Relaxed surfaces of SrHfTeO6 (P312)

Miller indices refer to the conventional cell with roughly a = 5.4 Å, c = 5.3 Å. A slab's termination, or an adsorbate's site, needn't be the most stable one. Unless it was free, the lattice is the bulk crystal's, which may come from another functional.

A (0001) slab (6 Hf, 36 O, 6 Sr and 6 Te atoms), relaxed in r2SCAN:
54
Lattice="5.3842 0 0 0 9.3257 0 0 0 31.2771" pbc="T T F"
Sr 0.124 9.114 8.227
O 1.798 2.699 9.134
O 4.374 1.62 9.234
O 4.798 4.797 9.188
O 1.411 6.73 9.184
O 2.169 0.059 9.271
O 4.286 7.499 9.308
Hf 0.094 3.162 10.164
Te 2.76 1.57 10.339
Te 5.333 6.216 10.322
Hf 2.62 7.735 10.525
O 3.738 2.869 11.346
O 0.756 4.787 11.344
O 1.178 1.79 11.423
O 3.739 6.264 11.434
O 3.354 0.112 11.477
O 0.795 7.55 11.495
Sr 0.015 0.139 13.009
Sr 2.69 4.531 12.978
O 2.033 0.107 14.548
O 1.639 6.335 14.528
O 4.512 7.543 14.522
O 4.229 1.759 14.566
O 1.7 2.828 14.577
O 4.726 4.76 14.552
Te 0.037 6.22 15.603
Hf 2.731 7.775 15.579
Te 2.655 1.557 15.674
Hf 5.346 3.112 15.698
O 3.35 0.097 16.725
O 1.053 1.672 16.749
O 0.66 4.77 16.729
O 3.847 6.422 16.711
O 0.992 7.491 16.7
O 3.564 2.88 16.755
Sr 2.678 4.802 18.268
Sr 0.003 9.194 18.299
O 4.337 1.601 19.843
O 1.897 2.887 19.782
O 4.722 4.774 19.8
O 1.936 0.124 19.933
O 1.514 6.453 19.854
O 4.338 7.531 19.931
Hf 0.072 3.072 20.752
Te 5.316 6.233 20.938
Te 2.744 1.553 20.955
Hf 2.598 7.825 21.113
O 3.79 2.836 21.969
O 0.523 4.722 22.006
O 3.702 6.283 22.043
O 3.279 0.134 22.089
O 1.281 2.067 22.093
O 0.894 7.361 22.144
Sr 2.568 4.451 23.05

A (0001) slab (3 Hf, 18 O, 3 Sr and 3 Te atoms), relaxed in r2SCAN with the first 9 atoms held:
27
Lattice="5.3842 0 0 -2.6921 4.6629 0 0 0 29.72" pbc="T T F"
Sr 0 0 12.992
O 2.032 0.1 14.549
O 4.282 1.71 14.549
O 1.763 2.853 14.549
Te 2.692 1.554 15.639
Hf 0 3.109 15.639
O 3.352 0.1 16.728
O 1.102 1.71 16.728
O 3.622 2.853 16.728
Sr 0 0 8.009
O 2.172 0.039 8.954
O 4.265 1.862 8.954
O 1.64 2.763 8.954
Te 2.692 1.554 10.136
Hf 0 3.109 10.251
O 3.448 0.094 11.2
O 1.05 1.63 11.2
O 3.579 2.939 11.2
Sr 0 0 18.467
O 2.102 0.065 19.783
O 4.277 1.788 19.783
O 1.698 2.81 19.783
Te 2.692 1.554 20.88
Hf 0 3.109 21.093
O 3.407 0.139 21.933
O 1.109 1.643 21.933
O 3.56 2.881 21.933

A (10-11) slab (3 Hf, 18 O, 3 Sr and 3 Te atoms), relaxed in r2SCAN with the first 9 atoms held:
27
Lattice="5.3842 0 0 2.6921 7.0535 0 0 0 24.6954" pbc="T T F"
O 4.455 3.943 11.199
O 3.352 6.84 11.206
Hf 2.692 4.929 11.727
O 1.59 3.187 12.057
Sr 2.692 0.888 12.31
O 6.314 5.577 12.639
Te 5.384 3.901 12.893
O 4.724 2.123 13.265
O 3.794 4.821 13.497
O 7.027 6.983 7.777
O 3.293 2.853 7.901
Hf 2.776 1.139 8.417
O 4.269 6.286 8.56
Sr 5.264 3.976 8.729
O 0.854 1.62 9.109
Te 2.686 6.954 9.353
O 2.015 5.179 9.823
O 3.799 0.837 10.134
O 1.592 0.719 14.604
O 6.017 3.758 14.759
Hf 5.311 1.883 15.246
O 4.218 0.067 15.519
Sr 2.743 4.912 15.689
Te 2.543 0.703 16.224
O 3.53 2.384 16.204
O 1.101 1.726 16.929
O 4.781 6.16 16.975

A (2-1-12) slab (6 Hf, 36 O, 6 Sr and 6 Te atoms), relaxed in r2SCAN:
54
Lattice="7.5498 0 0 0 9.3257 0 0 0 27.315" pbc="T T F"
O 7.221 9.244 7.838
O 1.691 7.452 8.525
O 1.918 1.834 8.683
Sr 3.57 0.13 9.009
Hf 0.125 1.518 9.067
O 5.671 7.542 9.119
Te 0.017 7.87 9.107
O 5.462 1.758 9.389
O 5.055 4.543 9.557
O 7.396 3.107 10.363
O 7.541 6.447 10.409
O 0.282 9.268 10.382
Te 5.488 3.102 10.735
Hf 5.464 6.168 10.701
Sr 1.776 4.635 10.83
O 3.602 2.906 11.167
O 3.478 6.495 11.233
O 3.355 9.24 11.474
O 5.803 4.571 11.982
O 5.663 1.853 12.23
O 5.514 7.589 12.288
Hf 3.658 1.561 12.733
Te 3.642 7.766 12.69
Sr 7.332 9.32 12.873
O 1.746 7.645 13.057
O 1.627 1.781 13.221
O 1.386 4.545 13.365
O 3.984 9.208 13.95
O 3.743 6.444 14.094
O 3.624 2.982 14.258
Sr 5.588 4.657 14.442
Te 1.728 3.103 14.625
Hf 1.712 6.224 14.581
O 7.405 2.926 15.027
O 7.257 6.516 15.085
O 7.117 9.234 15.333
O 2.015 4.577 15.841
O 1.892 1.832 16.082
O 1.768 7.569 16.148
Sr 3.594 9.297 16.485
Hf 7.456 1.505 16.614
Te 7.432 7.765 16.58
O 5.378 1.784 16.906
O 5.088 4.605 16.933
O 5.524 7.77 16.952
O 0.315 9.206 17.758
O 7.458 6.42 17.926
O 7.249 2.879 18.196
Te 5.353 3.207 18.208
Hf 5.245 6.181 18.248
Sr 1.8 4.793 18.306
O 3.452 6.497 18.632
O 3.679 2.789 18.79
O 5.699 4.581 19.477

A (11-22) slab (6 Hf, 36 O, 6 Sr and 6 Te atoms), relaxed in r2SCAN:
54
Lattice="7.5498 0 0 0 9.3257 0 0 0 25.4636" pbc="T T F"
O 6.51 0.093 7.42
O 1.222 2.783 7.751
O 5.955 2.625 7.913
O 5.929 6.55 8.045
O 1.585 6.581 8.059
Te 7.517 1.539 8.163
Hf 0.109 7.696 8.208
Sr 3.747 9.226 8.209
O 1.273 0.117 8.418
Sr 1.782 4.706 9.602
O 4.307 4.801 9.581
Hf 5.502 3.14 9.825
O 4.149 7.554 9.842
O 4.018 1.654 9.879
Te 5.567 6.244 9.882
O 7.141 1.726 10.008
O 6.795 4.77 10.12
O 7.024 7.552 10.124
O 2.433 0.071 11.488
O 2.22 2.832 11.598
Te 3.653 1.541 11.79
O 2.104 6.38 11.794
O 5.216 6.361 11.782
O 5.057 2.859 11.853
Hf 3.671 7.761 11.879
Sr 7.437 9.31 11.874
O 4.902 0.104 12.116
O 0.468 4.767 13.348
Hf 1.699 3.098 13.584
Sr 5.483 4.647 13.59
O 0.313 7.522 13.611
O 0.154 1.698 13.682
O 3.266 1.717 13.669
Te 1.717 6.204 13.674
O 3.151 7.495 13.866
O 2.937 4.734 13.975
O 6.125 0.107 15.343
O 5.896 2.889 15.34
O 5.779 6.389 15.456
Te 7.353 1.581 15.582
O 1.221 2.891 15.622
O 1.352 6.317 15.585
Hf 7.417 7.803 15.639
Sr 3.588 0.043 15.861
O 1.063 0.138 15.883
O 4.097 4.78 17.045
Hf 5.261 3.033 17.256
Sr 1.623 4.563 17.255
Te 5.403 6.202 17.3
O 3.785 1.918 17.405
O 6.991 1.887 17.418
O 6.965 7.288 17.55
O 4.148 7.446 17.713
O 6.41 4.756 18.044
